Relaxed surfaces of BaZn2O3 (Immm)

Miller indices refer to the conventional cell with roughly a = 3.5 Å, b = 4.3 Å, c = 10.4 Å. A slab's termination, or an adsorbate's site, needn't be the most stable one. Unless it was free, the lattice is the bulk crystal's, which may come from another functional.

A (111) slab (8 Ba, 24 O and 16 Zn atoms), relaxed in PBEsol:
48
Lattice="5.5424 0 0 2.2028 10.7827 0 0 0 26.1029" pbc="T T F"
O 1.045 2.589 8.156
O 2.432 5.724 8.183
Zn 2.279 7.547 8.456
Ba 4.984 5.718 8.564
Zn 2.094 3.96 8.951
O 3.317 8.979 9.044
Ba 2.081 0.558 9.282
Zn 5.134 2.496 9.341
O 6.163 7.985 9.339
O 4.78 0.652 9.863
O 3.582 3.373 10.095
Zn 7.15 9.542 10.25
O 6.215 4.192 10.439
Zn 4.44 8.316 10.535
O 4.325 6.425 11.047
Ba 1.594 6.484 11.351
Zn 4.384 4.542 11.56
O 5.473 9.566 11.681
Zn 1.56 3.284 11.886
O 2.67 8.867 11.889
O 1.645 1.381 12.158
Ba 4.291 1.259 12.309
Zn 3.819 10.23 12.784
O 2.768 4.497 12.908
O 5.474 3.964 13.195
Zn 6.626 9.014 13.319
Ba 3.952 7.202 13.794
O 6.598 7.08 13.945
Zn 1.14 5.177 14.217
O 2.234 10.378 14.214
O 4.973 9.678 14.422
Zn 3.859 3.919 14.543
Ba 1.106 1.977 14.752
O 3.918 2.037 15.056
Zn 3.803 0.145 15.568
O 2.028 4.27 15.664
Zn 3.295 9.703 15.853
O 4.661 5.088 16.008
O 3.463 7.809 16.24
O 2.08 0.477 16.764
Zn 3.109 5.965 16.762
Ba 6.161 7.903 16.821
O 7.129 10.265 17.058
Zn 6.148 4.501 17.152
Ba 3.259 2.744 17.539
Zn 0.422 0.915 17.647
O 5.811 2.737 17.92
O 1.655 5.873 17.947

A (118) slab (9 Ba, 27 O and 18 Zn atoms), relaxed in PBEsol:
54
Lattice="5.5424 0 0 0.4976 12.0388 0 0 0 26.3608" pbc="T T F"
Zn 0.327 3.075 8.113
O 1.347 4.626 8.232
Ba 4.881 9.369 8.522
O 1.84 9.208 8.589
O 1.659 1.774 8.753
O 4.335 2.563 9.031
Zn 2.711 3.582 9.078
Zn 3.235 0.77 9.201
Ba 2.206 6.859 9.409
O 4.975 7.095 9.607
O 5.213 11.717 9.746
Zn 0.541 1.03 10.233
Zn 1.923 10.108 10.25
O 2.629 11.909 10.713
Ba 5.489 4.667 10.811
O 2.8 4.462 10.855
O 3.435 9.176 11.232
Zn 5.016 7.831 11.384
Zn 4.466 10.859 11.415
O 0.611 9.557 11.734
O 0.444 2.117 11.898
Ba 3.31 2.122 12.141
O 1.125 6.73 12.251
Zn 2.762 5.392 12.584
Zn 2.259 8.351 12.627
O 3.906 7.023 12.951
Ba 1.634 11.674 13.18
O 4.406 11.674 13.18
O 4.407 4.285 13.41
Zn 0.512 2.957 13.734
Zn 5.551 5.916 13.777
O 1.646 4.578 14.11
Ba 5.004 9.186 14.22
O 2.328 9.191 14.463
O 2.161 1.751 14.627
Zn 3.848 0.45 14.946
Zn 3.298 3.477 14.977
O 4.879 2.132 15.129
Ba 2.825 6.642 15.55
O 5.513 6.846 15.506
O 0.64 11.438 15.648
Zn 0.848 1.2 16.111
Zn 2.23 10.278 16.128
O 3.598 11.63 16.615
O 3.339 4.213 16.754
Ba 0.565 4.449 16.951
Zn 5.079 10.539 17.16
Zn 5.603 7.726 17.283
O 3.979 8.746 17.33
O 1.113 9.535 17.608
Ba 3.432 1.94 17.839
O 0.932 2.1 17.772
O 1.424 6.682 18.128
Zn 2.444 8.233 18.248

A (215) slab (16 Ba, 48 O and 32 Zn atoms), relaxed in PBEsol:
96
Lattice="8.481 0 0 3.1745 14.4618 0 0 0 26.0329" pbc="T T F"
O 9.775 14.163 8.085
Zn 3.034 1.433 8.423
Zn 8.62 8.658 8.392
Ba 8.383 12.281 8.431
O 4.523 2.635 8.562
Ba 2.505 4.678 8.572
O 9.581 7.01 8.586
O 10.114 9.882 8.568
O 6.301 14.073 8.62
Zn 5.7 1.039 8.99
O 1.521 2.436 9.076
O 7.139 9.471 9.119
Ba 3.482 14.334 9.226
Zn 2.532 8.157 9.289
Zn 3.077 10.893 9.342
Zn 5.881 3.845 9.47
O 4.59 11.935 9.714
O 7.497 4.954 9.791
Ba 5.964 7.255 9.822
O 4.111 9.076 9.814
O 6.916 2.235 10.037
Zn 5.876 10.578 10.219
Zn 8.615 3.276 10.317
O 4.459 4.998 10.26
Zn 8.995 6.289 10.485
O 10.305 12.095 10.452
Zn 6.462 13.685 10.531
O 5.018 0.302 10.96
O 1.574 4.675 11.087
O 7.225 11.951 11.08
O 2.231 7.451 11.154
Ba 9.009 9.94 11.223
Ba 3.342 2.48 11.296
Zn 9.237 13.203 11.598
O 2.019 0.116 11.716
Zn 3.348 5.863 11.652
O 7.783 7.313 11.698
Zn 6.547 1.553 11.835
Zn 3.814 8.814 11.795
O 5.559 9.928 12.172
Ba 3.872 12.287 12.246
O 8.415 2.729 12.336
Ba 6.638 4.943 12.438
O 4.841 7.188 12.496
O 10.677 14.459 12.618
Zn 6.588 8.328 12.937
Zn 0.846 1.028 12.964
O 5.316 2.592 13.033
O 2.572 9.813 13
Zn 1.3 4.078 13.096
Zn 7.042 11.377 13.069
O 8.866 12.409 13.415
O 3.046 5.217 13.537
Ba 9.731 7.463 13.595
O 7.954 9.677 13.697
Ba 4.016 0.119 13.787
O 2.328 2.478 13.861
Zn 4.074 3.592 14.238
Zn 9.822 10.853 14.198
O 8.585 5.093 14.335
O 5.869 12.289 14.317
Zn 4.54 6.543 14.381
Zn 10.306 13.665 14.435
Ba 4.546 9.925 14.737
Ba 7.359 2.466 14.81
O 5.657 4.955 14.879
O 6.314 7.731 14.946
O 0.663 0.455 14.953
O 2.87 12.104 15.073
Zn 7.374 6.117 15.548
Zn 4.6 13.182 15.502
O 6.064 0.311 15.581
Zn 7.754 9.13 15.716
Zn 2.012 1.828 15.814
O 3.429 7.408 15.773
O 9.453 10.171 15.996
O 3.777 3.33 16.219
Ba 1.924 5.151 16.211
O 8.871 7.452 16.242
O 3.298 0.471 16.319
Zn 2.007 8.561 16.563
Zn 4.811 1.513 16.691
Zn 5.356 4.249 16.744
Ba 7.58 12.533 16.807
O 0.749 2.935 16.914
O 6.367 9.97 16.957
Zn 10.669 11.367 17.043
O 6.787 5.396 17.447
O 4.761 12.795 17.413
O 6.255 2.523 17.464
Ba 5.383 7.728 17.461
O 3.365 9.771 17.471
Ba 7.986 0.125 17.602
Zn 7.748 3.747 17.641
Zn 4.854 10.973 17.61
O 9.768 12.704 17.948

A (132) slab (8 Ba, 24 O and 16 Zn atoms), relaxed in PBEsol:
48
Lattice="5.9082 0 0 -1.2422 10.3256 0 0 0 25.7703" pbc="T T F"
Zn 2.04 9.426 8.224
O 2.603 0.825 8.274
Ba 0.971 2.994 8.498
O 3.347 8.18 8.512
O -0.144 5.64 8.6
Zn -0.828 7.422 8.867
Zn 3.875 1.8 9.389
O 3.443 3.706 9.535
Ba 2.094 6.166 9.619
O 0.618 8.641 9.567
O 5.666 1.191 9.746
Zn 1.419 0.2 10.082
Zn 4.949 4.871 10.288
O 0.745 3.986 10.915
O 4.559 6.828 10.931
O 2.877 1.29 11.119
Ba 3.15 9.232 11.092
Zn 2.521 3.303 11.443
Zn 0.072 7.947 11.708
O -0.33 9.858 12.085
O 1.807 7.177 12.161
Ba 5.407 2.015 12.325
O 3.947 4.403 12.318
Zn 3.56 6.353 12.712
Zn 2.315 0.718 13.058
Ba 0.468 5.057 13.446
O 1.928 2.668 13.452
O 2.826 10.22 13.609
O 4.963 7.539 13.685
Zn 4.561 9.45 14.062
Zn 3.354 3.769 14.327
O 2.998 5.781 14.651
Ba 1.483 8.165 14.678
O 1.316 0.244 14.839
O 5.13 3.086 14.855
Zn 0.926 2.2 15.482
Zn 4.456 6.871 15.689
O 0.209 5.88 16.024
Ba 3.781 0.905 16.151
O 2.432 3.365 16.235
O 4.015 8.756 16.204
Zn 2 5.271 16.381
Zn -0.447 9.975 16.903
O 0.111 1.432 17.17
Ba 4.904 4.078 17.272
O 1.286 9.217 17.258
O 3.272 6.247 17.496
Zn 2.593 7.971 17.546

A (103) slab (10 Ba, 30 O and 20 Zn atoms), relaxed in PBEsol:
60
Lattice="7.7023 0 0 2.4031 8.2622 0 0 0 28.1262" pbc="T T F"
O 1.536 1.758 8.13
O 4.961 0.888 8.943
Ba 8.817 3.968 8.931
O 6.291 4.841 8.949
Ba 7.665 0.176 8.954
Zn 3.085 1.297 9.028
Zn 5.548 2.859 9.18
Zn 6.804 6.894 9.23
O 3.746 3.608 9.445
O 4.933 7.345 9.425
Zn 4.473 5.422 9.491
O 8.381 6.561 10.228
O 7.088 2.401 10.326
O 2.661 1.458 11.229
Zn 3.36 3.468 11.435
O 3.863 5.621 11.403
Zn 4.581 7.657 11.438
Ba 5.335 0.684 11.625
Zn 0.772 2 11.703
Ba 6.621 4.759 11.712
Zn 1.958 6.16 11.691
O 1.493 4.037 11.912
O 2.692 8.191 11.892
O 4.746 3.089 12.827
O 5.955 7.239 12.818
O 7.939 2.172 13.667
O 9.121 6.31 13.651
Zn 7.534 0.065 13.87
Zn 8.748 4.167 13.896
Ba 2.947 1.383 14.063
Ba 4.149 5.514 14.063
Zn 7.251 6.861 14.23
Zn 6.062 2.702 14.256
O 5.657 0.594 14.459
O 6.878 4.718 14.476
O 2.342 3.789 15.309
O 3.551 7.939 15.299
O 5.606 2.837 16.234
O 6.804 6.992 16.214
Zn 5.121 0.766 16.423
Zn 6.339 4.868 16.435
Ba 9.378 6.269 16.414
Ba 8.261 2.083 16.501
Zn 3.716 3.372 16.688
O 4.434 5.407 16.723
Zn 4.937 7.56 16.691
O 3.233 1.308 16.898
O 6.508 0.365 17.8
O 7.618 4.467 17.898
Zn 3.824 5.607 18.635
O 3.364 3.684 18.701
O 4.551 7.42 18.681
Zn 1.493 4.135 18.897
Zn 2.749 8.169 18.946
Zn 2.809 1.469 19.098
O 0.933 1.879 19.183
Ba 5.931 2.59 19.172
O 2.006 6.187 19.177
Ba 7.182 7.06 19.195
O 4.358 1.008 19.996
